Relaxed structures: P-6m2 GaSe(0001) on Pnma YCuS2(001)

4 cells of GaSe(0001) on 1 of YCuS2(001), with [1-210] along [010]; the film is strained by +4.5% and +2.9% in the plane and −2.3% along its normal. The learned potential PET-MAD placed the film on the substrate, for up to three pairs of terminations. DFT then relaxed up to 6 Å on each side of the interface, with the rest of the substrate held and the rest of the film rigid, and the same atoms of each slab alone.

The interface (12 Cu, 32 Ga, 24 S, 32 Se and 12 Y atoms), relaxed in r2SCAN+rVV10:
112
Lattice="3.9301 0 0 0 13.3977 0 0 0 64" pbc="T T F"
Cu 2.939 6.168 6.886
S 2.943 3.986 7.183
S 0.977 7.311 7.276
Y 0.978 4.747 8.697
Y 2.943 8.264 8.958
Cu 0.983 0.521 10.025
S 0.977 9.412 10.319
S 2.945 6.092 10.416
S 2.948 12.848 10.399
S 0.981 2.71 10.468
Cu 0.977 7.266 11.21
Y 0.982 11.582 11.944
Y 2.946 1.8 12.032
Cu 2.948 6.092 12.755
S 0.983 0.514 13.528
S 2.948 10.664 13.475
S 2.948 3.965 13.607
S 0.983 7.213 13.554
Cu 2.948 12.78 14.332
Y 0.983 4.905 15.127
Y 2.948 8.492 15.07
Cu 0.983 0.618 15.864
S 2.948 6.185 16.643
S 0.983 9.433 16.59
S 0.983 2.734 16.722
S 2.948 12.884 16.669
Cu 0.983 7.317 17.447
Y 2.948 1.793 18.241
Y 0.983 11.604 18.185
Cu 2.948 6.081 18.979
S 2.948 10.664 19.704
S 0.983 0.514 19.758
S 2.948 3.965 19.836
S 0.983 7.213 19.783
Cu 2.949 12.792 20.541
Y 2.947 8.502 21.299
Y 0.983 4.894 21.362
Cu 0.98 0.572 22.087
S 0.982 9.419 22.843
S 2.947 6.159 22.933
S 2.945 12.786 22.868
S 0.98 2.707 22.992
Cu 0.982 7.218 23.285
Y 2.945 1.546 24.35
Y 0.98 11.495 24.596
S 0.98 0.574 25.987
S 2.945 10.671 26.086
Cu 2.945 12.862 26.63
Se 0.977 2.997 28.987
Se 2.943 6.334 28.991
Se 0.979 9.652 28.975
Se 2.944 13.024 29.079
Ga 2.942 1.915 30.105
Ga 0.978 5.242 30.092
Ga 2.944 8.581 30.089
Ga 0.979 11.843 30.109
Ga 2.943 1.875 32.544
Ga 0.978 5.226 32.532
Ga 2.943 8.57 32.526
Ga 0.978 11.909 32.544
Se 0.978 2.978 33.627
Se 2.943 6.328 33.627
Se 0.978 9.677 33.627
Se 2.943 13.027 33.627
Se 2.942 1.867 36.824
Se 0.977 5.216 36.824
Se 2.942 8.566 36.824
Se 0.977 11.915 36.824
Ga 0.976 0.758 37.921
Ga 2.941 4.108 37.921
Ga 0.976 7.457 37.921
Ga 2.941 10.807 37.921
Ga 0.977 0.76 40.356
Ga 2.942 4.109 40.356
Ga 0.977 7.459 40.356
Ga 2.942 10.808 40.356
Se 2.942 1.868 41.453
Se 0.977 5.218 41.453
Se 2.942 8.567 41.453
Se 0.977 11.917 41.453
Se 0.977 2.976 44.655
Se 2.942 6.325 44.655
Se 0.977 9.675 44.655
Se 2.942 13.024 44.655
Ga 2.942 1.868 45.753
Ga 0.977 5.217 45.753
Ga 2.942 8.566 45.753
Ga 0.977 11.916 45.753
Ga 2.944 1.87 48.189
Ga 0.979 5.22 48.189
Ga 2.944 8.569 48.189
Ga 0.979 11.918 48.189
Se 0.978 2.978 49.289
Se 2.943 6.328 49.289
Se 0.978 9.677 49.289
Se 2.943 13.027 49.289
Se 2.942 1.867 52.487
Se 0.977 5.216 52.487
Se 2.942 8.566 52.487
Se 0.977 11.915 52.487
Ga 0.977 0.759 53.586
Ga 2.942 4.109 53.586
Ga 0.977 7.458 53.586
Ga 2.942 10.808 53.586
Ga 0.979 0.76 56.031
Ga 2.944 4.109 56.031
Ga 0.979 7.458 56.031
Ga 2.944 10.808 56.031
Se 2.945 1.868 57.132
Se 0.98 5.217 57.132
Se 2.945 8.566 57.132
Se 0.98 11.916 57.132

The strained slab of P-6m2 GaSe(0001) alone (32 Ga and 32 Se atoms), relaxed in r2SCAN+rVV10:
64
Lattice="3.9301 0 0 0 13.3977 0 0 0 43.2" pbc="T T F"
Se 0.977 2.983 7.523
Se 2.942 6.333 7.524
Se 0.976 9.682 7.522
Se 2.943 13.031 7.523
Ga 2.941 1.875 8.625
Ga 0.976 5.224 8.626
Ga 2.94 8.574 8.625
Ga 0.976 11.923 8.625
Ga 2.943 1.872 11.07
Ga 0.978 5.221 11.071
Ga 2.943 8.571 11.07
Ga 0.978 11.92 11.071
Se 0.978 2.981 12.173
Se 2.943 6.33 12.173
Se 0.978 9.679 12.173
Se 2.943 13.029 12.173
Se 2.942 1.869 15.37
Se 0.977 5.218 15.37
Se 2.942 8.568 15.37
Se 0.977 11.917 15.37
Ga 0.975 0.76 16.467
Ga 2.94 4.11 16.467
Ga 0.975 7.459 16.467
Ga 2.94 10.809 16.467
Ga 0.977 0.762 18.902
Ga 2.942 4.112 18.902
Ga 0.977 7.461 18.902
Ga 2.942 10.81 18.902
Se 2.942 1.87 19.999
Se 0.977 5.22 19.999
Se 2.942 8.569 19.999
Se 0.977 11.919 19.999
Se 0.977 2.978 23.201
Se 2.942 6.327 23.201
Se 0.977 9.677 23.201
Se 2.942 13.026 23.201
Ga 2.941 1.87 24.299
Ga 0.976 5.219 24.299
Ga 2.941 8.569 24.299
Ga 0.976 11.918 24.299
Ga 2.943 1.872 26.735
Ga 0.978 5.222 26.735
Ga 2.943 8.571 26.735
Ga 0.978 11.92 26.735
Se 0.978 2.981 27.835
Se 2.943 6.33 27.835
Se 0.978 9.679 27.835
Se 2.943 13.029 27.835
Se 2.942 1.869 31.033
Se 0.977 5.218 31.033
Se 2.942 8.568 31.033
Se 0.977 11.917 31.033
Ga 0.976 0.761 32.132
Ga 2.941 4.111 32.132
Ga 0.976 7.46 32.132
Ga 2.941 10.81 32.132
Ga 0.978 0.762 34.577
Ga 2.943 4.111 34.577
Ga 0.978 7.46 34.577
Ga 2.943 10.81 34.577
Se 2.944 1.87 35.678
Se 0.979 5.219 35.678
Se 2.944 8.569 35.678
Se 0.979 11.918 35.678

The interface (12 Cu, 32 Ga, 24 S, 32 Se and 12 Y atoms), relaxed in r2SCAN+rVV10:
112
Lattice="3.9301 0 0 0 13.3977 0 0 0 64" pbc="T T F"
Cu 2.939 6.168 6.885
S 2.943 3.986 7.182
S 0.977 7.311 7.275
Y 0.978 4.747 8.696
Y 2.943 8.264 8.958
Cu 0.983 0.521 10.024
S 0.977 9.412 10.319
S 2.945 6.092 10.415
S 2.948 12.848 10.398
S 0.981 2.71 10.467
Cu 0.977 7.266 11.21
Y 0.982 11.582 11.943
Y 2.946 1.8 12.031
Cu 2.948 6.092 12.755
S 0.983 0.514 13.528
S 2.948 10.664 13.475
S 2.948 3.965 13.607
S 0.983 7.213 13.553
Cu 2.948 12.78 14.332
Y 0.983 4.905 15.126
Y 2.948 8.492 15.07
Cu 0.983 0.618 15.864
S 2.948 6.185 16.642
S 0.983 9.433 16.589
S 0.983 2.734 16.721
S 2.948 12.884 16.668
Cu 0.983 7.317 17.446
Y 2.948 1.793 18.241
Y 0.983 11.604 18.184
Cu 2.948 6.081 18.979
S 2.948 10.664 19.704
S 0.983 0.514 19.757
S 2.948 3.965 19.836
S 0.983 7.213 19.782
Cu 2.945 12.792 20.542
Y 2.948 8.497 21.292
Y 0.983 4.89 21.365
Cu 0.984 0.581 22.09
S 0.983 9.414 22.832
S 2.947 6.156 22.933
S 2.951 12.788 22.869
S 0.986 2.71 23.015
Cu 0.982 7.216 23.282
Y 2.951 1.537 24.367
Y 0.987 11.479 24.584
S 0.986 0.545 25.993
S 2.952 10.638 26.066
Cu 2.951 12.823 26.624
Se 0.992 2.919 28.95
Se 0.992 9.573 28.944
Se 2.957 6.254 28.966
Se 2.956 12.947 29.068
Ga 2.957 1.845 30.077
Ga 0.991 5.159 30.063
Ga 2.957 8.502 30.06
Ga 0.991 11.76 30.085
Ga 2.957 1.797 32.517
Ga 0.991 5.144 32.504
Ga 2.957 8.489 32.499
Ga 0.991 11.827 32.52
Se 0.991 2.897 33.602
Se 2.956 6.247 33.602
Se 0.991 9.596 33.602
Se 2.956 12.946 33.602
Se 0.991 0.655 36.803
Se 2.956 4.005 36.803
Se 0.991 7.354 36.803
Se 2.956 10.704 36.803
Ga 0.99 2.897 37.902
Ga 2.955 6.246 37.902
Ga 0.99 9.596 37.902
Ga 2.955 12.945 37.902
Ga 0.993 2.899 40.338
Ga 2.958 6.249 40.338
Ga 0.993 9.598 40.338
Ga 2.958 12.948 40.338
Se 0.992 0.658 41.438
Se 2.957 4.008 41.438
Se 0.992 7.357 41.438
Se 2.957 10.707 41.438
Se 0.991 2.896 44.636
Se 2.956 6.246 44.636
Se 0.991 9.595 44.636
Se 2.956 12.944 44.636
Ga 2.955 1.788 45.732
Ga 0.99 5.137 45.732
Ga 2.955 8.487 45.732
Ga 0.99 11.836 45.732
Ga 2.956 1.789 48.167
Ga 0.991 5.139 48.167
Ga 2.956 8.488 48.167
Ga 0.991 11.838 48.167
Se 0.991 2.897 49.265
Se 2.956 6.247 49.265
Se 0.991 9.596 49.265
Se 2.956 12.946 49.265
Se 0.991 0.655 52.466
Se 2.956 4.005 52.466
Se 0.991 7.354 52.466
Se 2.956 10.704 52.466
Ga 0.991 2.898 53.565
Ga 2.956 6.247 53.565
Ga 0.991 9.596 53.565
Ga 2.956 12.946 53.565
Ga 0.992 2.897 56.01
Ga 2.957 6.247 56.01
Ga 0.992 9.596 56.01
Ga 2.957 12.945 56.01
Se 0.993 0.656 57.112
Se 2.958 4.005 57.112
Se 0.993 7.355 57.112
Se 2.958 10.704 57.112

The strained slab of P-6m2 GaSe(0001) alone (32 Ga and 32 Se atoms), relaxed in r2SCAN+rVV10:
64
Lattice="3.9301 0 0 0 13.3977 0 0 0 43.2" pbc="T T F"
Se 0.992 2.895 7.522
Se 2.956 6.244 7.522
Se 0.992 9.594 7.522
Se 2.958 12.942 7.521
Ga 2.956 1.785 8.623
Ga 0.99 5.135 8.623
Ga 2.957 8.485 8.623
Ga 0.991 11.834 8.623
Ga 2.96 1.781 11.068
Ga 0.993 5.131 11.067
Ga 2.958 8.481 11.069
Ga 0.994 11.83 11.068
Se 0.993 2.891 12.169
Se 2.958 6.24 12.169
Se 0.993 9.59 12.169
Se 2.958 12.939 12.169
Se 0.993 0.649 15.37
Se 2.958 3.998 15.37
Se 0.993 7.348 15.37
Se 2.958 10.697 15.37
Ga 0.992 2.89 16.469
Ga 2.957 6.24 16.469
Ga 0.992 9.589 16.469
Ga 2.957 12.938 16.469
Ga 0.994 2.893 18.905
Ga 2.959 6.242 18.905
Ga 0.994 9.591 18.905
Ga 2.959 12.941 18.905
Se 0.994 0.652 20.005
Se 2.959 4.001 20.005
Se 0.994 7.35 20.005
Se 2.959 10.7 20.005
Se 0.993 2.889 23.203
Se 2.958 6.239 23.203
Se 0.993 9.588 23.203
Se 2.958 12.938 23.203
Ga 2.956 1.781 24.299
Ga 0.991 5.13 24.299
Ga 2.956 8.48 24.299
Ga 0.991 11.829 24.299
Ga 2.958 1.783 26.734
Ga 0.993 5.132 26.734
Ga 2.958 8.481 26.734
Ga 0.993 11.831 26.734
Se 0.993 2.891 27.832
Se 2.958 6.24 27.832
Se 0.993 9.59 27.832
Se 2.958 12.939 27.832
Se 0.993 0.649 31.033
Se 2.958 3.998 31.033
Se 0.993 7.348 31.033
Se 2.958 10.697 31.033
Ga 0.992 2.891 32.132
Ga 2.958 6.24 32.132
Ga 0.992 9.59 32.132
Ga 2.958 12.939 32.132
Ga 0.994 2.891 34.577
Ga 2.959 6.24 34.577
Ga 0.994 9.589 34.577
Ga 2.959 12.939 34.577
Se 0.995 0.649 35.679
Se 2.96 3.999 35.679
Se 0.995 7.348 35.679
Se 2.96 10.697 35.679
